Relaxed structures: P63/mmc Ti3Al(0001) on P63/mmc Pt2Si3(0001)

4 cells of Ti3Al(0001) on 9 of Pt2Si3(0001), with [1-210] along [11-20]; the film is strained by +2.0% and +2.0% in the plane and −1.0% along its normal. The learned potential PET-MAD placed the film on the substrate, for up to three pairs of terminations. DFT then relaxed up to 6 Å on each side of the interface, with the rest of the substrate held and the rest of the film rigid, and the same atoms of each slab alone.

The strained slab of P63/mmc Ti3Al(0001) alone (20 Al and 60 Ti atoms), relaxed in r2SCAN+rVV10:
80
Lattice="11.7078 0 0 -5.8539 10.1392 0 0 0 22.4" pbc="T T F"
Al 0.972 0.969 6.586
Al 6.826 0.969 6.586
Al -1.955 6.038 6.586
Al 3.899 6.038 6.586
Ti 3.903 1.056 6.725
Ti 9.757 1.056 6.725
Ti -0.566 3.456 6.725
Ti 2.505 3.464 6.723
Ti 5.288 3.456 6.725
Ti 8.359 3.464 6.723
Ti 0.976 6.126 6.725
Ti 6.83 6.126 6.725
Ti -3.493 8.526 6.725
Ti -0.422 8.534 6.723
Ti 2.361 8.526 6.725
Ti 5.432 8.534 6.723
Ti 2.414 0.135 8.87
Ti 5.384 0.141 8.873
Ti 8.267 0.135 8.87
Ti 11.238 0.141 8.873
Ti 0.969 2.632 8.873
Ti 6.823 2.633 8.873
Ti -0.513 5.205 8.87
Ti 2.457 5.211 8.873
Ti 5.341 5.205 8.87
Ti 8.311 5.211 8.873
Ti -1.957 7.702 8.873
Ti 3.896 7.702 8.873
Al 3.897 2.66 8.953
Al 9.751 2.66 8.953
Al 0.97 7.729 8.953
Al 6.824 7.729 8.953
Al 0.972 0.969 11.199
Ti 3.895 1 11.198
Al 6.826 0.969 11.199
Ti 9.749 1 11.198
Ti -0.518 3.483 11.198
Ti 2.468 3.491 11.199
Ti 5.336 3.483 11.198
Ti 8.322 3.491 11.199
Al -1.955 6.039 11.199
Al 3.899 6.039 11.199
Ti 0.969 6.07 11.198
Ti 6.822 6.07 11.198
Ti -3.444 8.553 11.198
Ti -0.459 8.561 11.199
Ti 2.409 8.553 11.198
Ti 5.395 8.561 11.199
Ti 2.412 0.138 13.521
Ti 5.384 0.138 13.518
Ti 8.266 0.138 13.521
Ti 11.238 0.138 13.518
Ti 0.975 2.634 13.522
Ti 6.829 2.634 13.522
Al 3.9 2.659 13.455
Al 9.754 2.659 13.455
Ti -0.515 5.208 13.521
Ti 2.457 5.208 13.518
Ti 5.339 5.208 13.521
Ti 8.311 5.208 13.518
Ti -1.952 7.704 13.522
Al 0.973 7.728 13.455
Ti 3.902 7.704 13.522
Al 6.827 7.728 13.455
Ti 3.902 1.073 15.708
Ti 9.756 1.073 15.708
Ti -0.589 3.441 15.716
Ti 2.539 3.441 15.712
Ti 5.265 3.441 15.716
Ti 8.393 3.441 15.712
Ti 0.975 6.143 15.708
Ti 6.829 6.143 15.708
Ti -3.516 8.51 15.716
Ti -0.388 8.51 15.712
Ti 2.338 8.51 15.716
Ti 5.466 8.51 15.712
Al 0.973 0.963 15.818
Al 6.827 0.963 15.818
Al -1.954 6.032 15.818
Al 3.9 6.032 15.818

The interface (20 Al, 36 Pt, 54 Si and 60 Ti atoms), relaxed in r2SCAN+rVV10:
170
Lattice="11.7078 0 0 -5.8539 10.1392 0 0 0 34.56" pbc="T T F"
Si 3.896 0.006 6.625
Si 7.799 0.006 6.625
Si 11.701 0.006 6.625
Si 1.945 3.385 6.625
Si 5.848 3.385 6.625
Si 9.75 3.385 6.625
Si -0.006 6.765 6.625
Si 3.896 6.765 6.625
Si 7.799 6.765 6.625
Pt -0.006 2.259 7.417
Pt 3.896 2.259 7.417
Pt 7.799 2.259 7.417
Pt -1.958 5.639 7.417
Pt 1.945 5.639 7.417
Pt 5.848 5.639 7.417
Pt -3.909 9.018 7.417
Pt -0.006 9.018 7.417
Pt 3.896 9.018 7.417
Si 1.945 1.131 8.364
Si 5.848 1.131 8.364
Si 9.75 1.131 8.364
Si -0.006 4.511 8.364
Si 3.897 4.511 8.364
Si 7.799 4.511 8.364
Si -1.957 7.891 8.364
Si 1.945 7.891 8.364
Si 5.848 7.891 8.364
Si 0.002 2.251 9.916
Si 3.905 2.251 9.916
Si 7.807 2.251 9.916
Si -1.949 5.631 9.916
Si 1.954 5.631 9.916
Si 5.856 5.631 9.916
Si -3.9 9.011 9.916
Si 0.002 9.011 9.916
Si 3.905 9.011 9.916
Pt 1.954 1.125 10.767
Pt 5.856 1.125 10.767
Pt 9.759 1.125 10.767
Pt 0.002 4.504 10.767
Pt 3.905 4.504 10.767
Pt 7.808 4.504 10.767
Pt -1.949 7.884 10.767
Pt 1.954 7.884 10.767
Pt 5.856 7.884 10.767
Si 1.94 3.377 12.126
Si 5.837 3.36 12.134
Si 9.734 3.377 12.108
Si -3.905 6.762 12.138
Si 3.882 6.759 12.122
Si 5.838 10.13 12.127
Si -0.015 6.765 12.2
Si -1.95 10.122 12.203
Si 1.921 10.124 12.196
Pt 1.922 1.115 13.438
Pt 9.702 1.123 13.441
Pt -0.051 4.505 13.441
Pt 3.844 4.511 13.437
Pt 7.765 4.498 13.436
Pt 5.801 7.895 13.438
Pt 5.824 1.103 13.562
Pt -1.969 7.879 13.562
Pt 1.9 7.886 13.559
Si -0.03 2.24 14.342
Si 5.823 5.627 14.322
Si 3.871 2.246 14.366
Si 7.775 2.249 14.384
Si -1.986 5.62 14.381
Si 1.903 5.624 14.38
Si -3.93 9.006 14.369
Si 3.863 9.016 14.381
Si -0.034 9.006 14.494
Si 1.917 1.129 15.869
Si 9.785 1.132 15.869
Si -0.01 4.442 15.87
Si 3.94 4.521 15.873
Si 7.782 4.498 15.875
Si 5.849 7.824 15.876
Si 5.842 1.183 16.231
Si -2.02 7.837 16.233
Si 2.016 7.826 16.225
Pt 5.866 5.609 16.738
Pt -0.003 2.23 16.788
Pt 3.76 2.339 16.761
Pt 7.93 2.316 16.775
Pt 1.957 5.448 16.77
Pt -1.961 5.461 16.773
Pt -4.057 9.07 16.765
Pt 4.046 9.068 16.77
Pt 0 8.994 16.884
Ti 5.829 3.647 18.383
Ti 4.113 6.619 18.374
Ti 7.544 6.616 18.39
Ti -0.005 4.048 18.75
Ti 1.567 1.327 18.755
Ti 10.128 1.329 18.752
Al 2.861 3.892 18.76
Al 8.83 3.894 18.753
Al 5.845 9.065 18.758
Ti 4.437 1.236 18.949
Ti 7.239 1.235 18.963
Ti -1.368 6.594 18.961
Ti 1.356 6.59 18.954
Ti -2.78 9.018 18.96
Ti 2.755 9.02 18.952
Al -0.011 8.995 19.271
Al 5.844 5.616 20.854
Ti -0.004 0.508 21.02
Ti -1.506 3.101 21.017
Ti 1.489 3.099 21.019
Ti 4.386 3.133 21.028
Ti 7.309 3.135 21.032
Ti -2.979 5.59 21.033
Ti 2.969 5.59 21.028
Ti -4.448 8.119 21.03
Ti 4.428 8.122 21.027
Al 2.884 0.567 21.134
Al 8.81 0.566 21.132
Al -0.005 5.572 21.132
Ti 5.843 0.553 21.227
Ti -1.479 8.146 21.228
Ti 1.459 8.147 21.226
Ti 1.487 1.378 23.366
Ti 4.356 1.37 23.365
Ti 7.341 1.378 23.366
Ti 10.21 1.37 23.365
Al 2.919 3.926 23.366
Al 8.773 3.926 23.366
Ti -0.012 3.957 23.365
Ti 5.842 3.957 23.365
Ti -1.44 6.448 23.366
Ti 1.429 6.44 23.365
Ti 4.414 6.448 23.366
Ti 7.283 6.44 23.365
Ti -2.939 9.026 23.365
Al -0.008 8.995 23.366
Ti 2.915 9.026 23.365
Al 5.846 8.995 23.366
Al 2.92 0.546 25.622
Al 8.773 0.546 25.622
Al -0.007 5.615 25.622
Al 5.846 5.615 25.622
Ti -0.006 0.521 25.689
Ti 5.848 0.521 25.689
Ti -1.496 3.095 25.687
Ti 1.477 3.095 25.685
Ti 4.358 3.095 25.687
Ti 7.331 3.095 25.685
Ti -2.933 5.59 25.689
Ti 2.921 5.59 25.689
Ti -4.423 8.164 25.687
Ti -1.45 8.165 25.685
Ti 1.431 8.164 25.687
Ti 4.404 8.165 25.685
Ti 1.559 1.327 27.879
Ti 4.285 1.328 27.882
Ti 7.413 1.327 27.879
Ti 10.139 1.328 27.882
Ti -0.005 4.03 27.875
Ti 5.848 4.03 27.875
Ti -1.368 6.397 27.879
Ti 1.358 6.397 27.882
Ti 4.486 6.397 27.879
Ti 7.212 6.397 27.882
Ti -2.932 9.099 27.875
Ti 2.922 9.099 27.875
Al 2.919 3.919 27.985
Al 8.773 3.919 27.985
Al -0.008 8.989 27.985
Al 5.846 8.989 27.985

The interface (20 Al, 36 Pt, 54 Si and 60 Ti atoms), relaxed in r2SCAN+rVV10:
170
Lattice="11.7078 0 0 -5.8539 10.1392 0 0 0 34.56" pbc="T T F"
Pt 1.941 1.131 6.692
Pt 5.843 1.131 6.692
Pt 9.746 1.131 6.692
Pt -0.01 4.511 6.692
Pt 3.892 4.511 6.692
Pt 7.795 4.511 6.692
Pt -1.962 7.891 6.692
Pt 1.941 7.891 6.692
Pt 5.844 7.891 6.692
Si -0.011 2.257 7.288
Si 3.892 2.257 7.288
Si 7.794 2.257 7.288
Si -1.962 5.636 7.288
Si 1.941 5.636 7.288
Si 5.843 5.636 7.288
Si -3.913 9.016 7.288
Si -0.011 9.016 7.288
Si 3.892 9.016 7.288
Si 1.944 1.134 9.023
Si 5.846 1.134 9.023
Si 9.749 1.134 9.023
Si -0.007 4.514 9.023
Si 3.895 4.514 9.023
Si 7.798 4.514 9.023
Si -1.959 7.894 9.023
Si 1.944 7.894 9.023
Si 5.846 7.894 9.023
Pt -0.008 2.261 9.771
Pt 3.895 2.261 9.771
Pt 7.798 2.261 9.771
Pt -1.959 5.641 9.771
Pt 1.944 5.641 9.771
Pt 5.846 5.641 9.771
Pt -3.91 9.021 9.771
Pt -0.008 9.021 9.771
Pt 3.895 9.021 9.771
Si 3.897 0.006 11.13
Si 7.799 0.006 11.13
Si 11.702 0.006 11.13
Si 1.945 3.386 11.13
Si 5.848 3.386 11.13
Si 9.751 3.386 11.13
Si -0.006 6.766 11.13
Si 3.897 6.766 11.13
Si 7.799 6.766 11.13
Pt -0.045 2.315 12.443
Pt -3.92 9.023 12.445
Pt 3.825 9.021 12.443
Pt 3.891 2.322 12.537
Pt 7.724 2.303 12.538
Pt 5.789 5.607 12.537
Pt -2.022 5.655 12.525
Pt 1.887 5.67 12.514
Pt -0.054 9.069 12.528
Si 5.816 7.894 13.247
Si 1.925 1.156 13.251
Si 9.709 1.154 13.26
Si -0.051 4.538 13.378
Si -1.976 7.902 13.375
Si 1.896 7.915 13.378
Si 5.814 1.164 13.47
Si 3.839 4.542 13.468
Si 7.759 4.527 13.468
Si -0.007 2.266 14.823
Si -3.898 9.008 14.823
Si 3.886 9.009 14.823
Si -1.987 5.626 14.943
Si 1.942 5.638 14.929
Si -0.012 9.056 14.948
Si 3.912 2.282 14.981
Si 7.779 2.271 14.982
Si 5.836 5.606 14.98
Pt 1.914 1.107 15.645
Pt 5.85 7.923 15.64
Pt 9.787 1.106 15.657
Pt -0.012 4.477 15.869
Pt -1.98 7.904 15.872
Pt 1.967 7.911 15.87
Pt 5.849 1.127 16.01
Pt 3.849 4.536 16.006
Pt 7.817 4.517 16.01
Si -0.004 6.76 16.555
Si 3.719 0.017 16.818
Si 7.973 0.012 16.827
Si 1.852 3.217 16.825
Si 9.835 3.224 16.828
Si 3.994 6.922 16.822
Si 7.697 6.912 16.817
Si 5.856 10.131 16.755
Si 5.816 3.42 16.914
Ti 1.494 5.878 18.448
Ti -1.464 5.868 18.452
Ti 5.863 8.19 18.55
Ti 0.023 8.448 18.463
Ti 1.678 0.949 18.553
Ti 10.054 0.945 18.561
Al 0.006 3.336 18.732
Al -2.927 8.441 18.709
Al 2.954 8.448 18.724
Ti 7.234 5.748 18.95
Ti 4.496 5.754 18.945
Ti 4.473 0.969 18.967
Ti 7.275 0.959 18.993
Ti 3.094 3.345 18.96
Ti 8.649 3.337 18.988
Al 5.873 3.347 19.25
Al 0.014 6.734 20.868
Ti 2.867 6.746 20.948
Ti -2.84 6.75 20.946
Ti 0.014 1.699 20.972
Ti -1.396 4.266 20.961
Ti 1.431 4.261 20.955
Ti -1.425 9.194 20.951
Ti 1.45 9.189 20.96
Ti -4.349 9.255 20.962
Ti 4.377 9.253 20.969
Al 2.87 1.628 21.079
Al 8.869 1.623 21.093
Al 5.866 6.811 21.073
Ti 5.862 1.659 21.196
Ti 4.397 4.207 21.189
Ti 7.336 4.206 21.194
Ti 1.503 0.838 23.309
Ti 4.374 0.832 23.309
Ti 7.357 0.838 23.309
Ti 10.228 0.832 23.309
Ti 2.946 3.32 23.31
Ti 8.8 3.32 23.31
Al 0.014 3.354 23.31
Al 5.868 3.354 23.31
Ti -1.424 5.908 23.309
Ti 1.447 5.902 23.309
Ti 4.43 5.908 23.309
Ti 7.301 5.902 23.309
Al -2.913 8.424 23.31
Ti 0.019 8.39 23.31
Al 2.941 8.424 23.31
Ti 5.873 8.39 23.31
Ti 0.014 1.692 25.631
Al 2.942 1.664 25.566
Ti 5.868 1.692 25.631
Al 8.795 1.664 25.566
Ti -1.426 4.188 25.629
Ti 1.457 4.184 25.633
Ti 4.428 4.188 25.629
Ti 7.311 4.184 25.633
Al 0.014 6.733 25.566
Al 5.868 6.733 25.566
Ti -2.913 6.762 25.631
Ti 2.941 6.762 25.631
Ti -4.353 9.257 25.629
Ti -1.47 9.254 25.633
Ti 1.501 9.257 25.629
Ti 4.384 9.254 25.633
Ti 1.569 0.869 27.819
Ti 4.301 0.872 27.826
Ti 7.423 0.869 27.819
Ti 10.155 0.872 27.826
Ti 2.938 3.233 27.823
Ti 8.792 3.233 27.823
Ti -1.357 5.939 27.819
Ti 1.374 5.942 27.826
Ti 4.496 5.939 27.819
Ti 7.228 5.942 27.826
Ti 0.011 8.303 27.823
Ti 5.865 8.303 27.823
Al 0.009 3.351 27.929
Al 5.863 3.351 27.929
Al -2.918 8.42 27.929
Al 2.936 8.42 27.929
